Relaxed surfaces of NiVO4 (C2/c)

Miller indices refer to the conventional cell with roughly a = 5.5 Å, b = 8.1 Å, c = 6.0 Å, beta = 95.0°. A slab's termination, or an adsorbate's site, needn't be the most stable one. Unless it was free, the lattice is the bulk crystal's, which may come from another functional.

A (001) slab with OH added as an adsorbate (1 H, 8 Ni, 33 O and 8 V atoms, net moment 1 μB), relaxed in r2SCAN with the first 33 atoms held:
50
Lattice="5.4999 0 0 0 8.0755 0 0 0 26.4871" pbc="T T F"
O 5.43 5.922 6.013
O 2.535 1.834 6.072
Ni 2.653 3.62 6.325
V 5.387 5.231 7.441
O 3.963 4.186 7.518
V 2.522 1.054 7.611
O 1.37 4.184 7.58
O 1.09 0.084 7.746
O 3.923 0.055 7.792
O 2.534 2.196 8.837
O 5.301 6.262 8.82
Ni 2.556 4.025 9.039
Ni 5.288 8.051 9.023
O 5.278 1.841 9.182
O 2.553 5.863 9.174
O 1.054 7.913 10.427
V 5.22 2.852 10.499
O 3.766 3.874 10.486
V 2.508 6.888 10.462
O 4.02 7.913 10.489
O 1.183 3.888 10.567
O 5.158 1.862 11.824
O 2.403 5.925 11.805
Ni 2.368 4.053 12.004
Ni 5.18 8.071 11.972
O 2.389 2.187 12.151
O 5.145 6.199 12.171
O 0.865 0.161 13.409
O 3.782 0.175 13.49
V 2.328 1.197 13.476
O 0.994 4.211 13.549
O 3.528 4.211 13.487
V 5.04 5.236 13.514
O 2.27 2.21 14.792
O 4.993 6.261 14.803
Ni 4.988 0.021 14.949
Ni 2.259 4.074 14.952
O 5.023 1.844 15.122
O 2.251 5.87 15.143
O 0.962 3.957 16.236
O 3.63 3.997 16.168
V 5.022 2.984 16.345
O 0.67 7.918 16.422
O 3.592 7.991 16.431
V 2.205 6.911 16.512
Ni 4.956 0.312 17.774
O 4.997 2.132 17.835
O 2.234 6.191 17.93
H 3.721 6.852 18.981
O 4.558 7.337 19.111

A (001) slab with OH added as an adsorbate (1 H, 8 Ni, 33 O and 8 V atoms, net moment 1 μB), relaxed in r2SCAN with the first 33 atoms held:
50
Lattice="5.4999 0 0 0 8.0755 0 0 0 26.4871" pbc="T T F"
O 5.43 5.922 6.013
O 2.535 1.834 6.072
Ni 2.653 3.62 6.325
V 5.387 5.231 7.441
O 3.963 4.186 7.518
V 2.522 1.054 7.611
O 1.37 4.184 7.58
O 1.09 0.084 7.746
O 3.923 0.055 7.792
O 2.534 2.196 8.837
O 5.301 6.262 8.82
Ni 2.556 4.025 9.039
Ni 5.288 8.051 9.023
O 5.278 1.841 9.182
O 2.553 5.863 9.174
O 1.054 7.913 10.427
V 5.22 2.852 10.499
O 3.766 3.874 10.486
V 2.508 6.888 10.462
O 4.02 7.913 10.489
O 1.183 3.888 10.567
O 5.158 1.862 11.824
O 2.403 5.925 11.805
Ni 2.368 4.053 12.004
Ni 5.18 8.071 11.972
O 2.389 2.187 12.151
O 5.145 6.199 12.171
O 0.865 0.161 13.409
O 3.782 0.175 13.49
V 2.328 1.197 13.476
O 0.994 4.211 13.549
O 3.528 4.211 13.487
V 5.04 5.236 13.514
O 2.272 2.208 14.794
O 4.997 6.261 14.802
Ni 4.988 0.026 14.944
Ni 2.263 4.074 14.953
O 5.007 1.848 15.118
O 2.241 5.869 15.147
O 0.966 3.957 16.228
O 3.628 3.996 16.178
V 5.029 2.986 16.341
O 0.676 7.969 16.387
V 2.139 6.906 16.513
O 3.598 7.93 16.478
Ni 4.853 0.315 17.78
O 4.991 2.134 17.828
O 2.064 6.181 17.925
H 0.565 6.848 19.015
O 5.25 7.368 19.139

A (001) slab (8 Ni, 32 O and 8 V atoms), relaxed in HSE06+D4 with the first 33 atoms held:
48
Lattice="5.4999 0 0 0 8.0755 0 0 0 26.4871" pbc="T T F"
O 5.43 5.922 6.013
O 2.535 1.834 6.072
Ni 2.653 3.62 6.325
V 5.387 5.231 7.441
O 3.963 4.186 7.518
V 2.522 1.054 7.611
O 1.37 4.184 7.58
O 1.09 0.084 7.746
O 3.923 0.055 7.792
O 2.534 2.196 8.837
O 5.301 6.262 8.82
Ni 2.556 4.025 9.039
Ni 5.288 8.051 9.023
O 5.278 1.841 9.182
O 2.553 5.863 9.174
O 1.054 7.913 10.427
V 5.22 2.852 10.499
O 3.766 3.874 10.486
V 2.508 6.888 10.462
O 4.02 7.913 10.489
O 1.183 3.888 10.567
O 5.158 1.862 11.824
O 2.403 5.925 11.805
Ni 2.368 4.053 12.004
Ni 5.18 8.071 11.972
O 2.389 2.187 12.151
O 5.145 6.199 12.171
O 0.865 0.161 13.409
O 3.782 0.175 13.49
V 2.328 1.197 13.476
O 0.994 4.211 13.549
O 3.528 4.211 13.487
V 5.04 5.236 13.514
O 2.264 2.201 14.763
O 4.98 6.252 14.772
Ni 4.971 0.023 14.922
Ni 2.252 4.071 14.934
O 4.996 1.844 15.141
O 2.233 5.841 15.145
O 3.613 3.978 16.146
O 0.953 3.944 16.187
V 5.014 2.998 16.33
O 0.644 7.918 16.358
O 3.531 7.925 16.444
V 2.128 6.885 16.502
Ni 4.858 0.419 17.63
O 4.992 2.234 17.846
O 2.072 6.204 17.912

A (001) slab with OH added as an adsorbate (1 H, 8 Ni, 33 O and 8 V atoms, net moment 1 μB), relaxed in HSE06+D4 with the first 33 atoms held:
50
Lattice="5.4999 0 0 0 8.0755 0 0 0 26.4871" pbc="T T F"
O 5.43 5.922 6.013
O 2.535 1.834 6.072
Ni 2.653 3.62 6.325
V 5.387 5.231 7.441
O 3.963 4.186 7.518
V 2.522 1.054 7.611
O 1.37 4.184 7.58
O 1.09 0.084 7.746
O 3.923 0.055 7.792
O 2.534 2.196 8.837
O 5.301 6.262 8.82
Ni 2.556 4.025 9.039
Ni 5.288 8.051 9.023
O 5.278 1.841 9.182
O 2.553 5.863 9.174
O 1.054 7.913 10.427
V 5.22 2.852 10.499
O 3.766 3.874 10.486
V 2.508 6.888 10.462
O 4.02 7.913 10.489
O 1.183 3.888 10.567
O 5.158 1.862 11.824
O 2.403 5.925 11.805
Ni 2.368 4.053 12.004
Ni 5.18 8.071 11.972
O 2.389 2.187 12.151
O 5.145 6.199 12.171
O 0.865 0.161 13.409
O 3.782 0.175 13.49
V 2.328 1.197 13.476
O 0.994 4.211 13.549
O 3.528 4.211 13.487
V 5.04 5.236 13.514
O 2.265 2.202 14.764
O 4.982 6.249 14.775
Ni 4.97 0.023 14.924
Ni 2.254 4.067 14.937
O 4.992 1.843 15.112
O 2.227 5.845 15.146
O 3.614 3.967 16.148
O 0.955 3.933 16.187
V 5.016 2.98 16.311
O 0.645 7.948 16.348
V 2.109 6.897 16.487
O 3.554 7.911 16.467
Ni 4.824 0.312 17.741
O 4.993 2.139 17.78
O 2.009 6.192 17.883
H 0.482 6.853 19.014
O 5.181 7.392 19.117
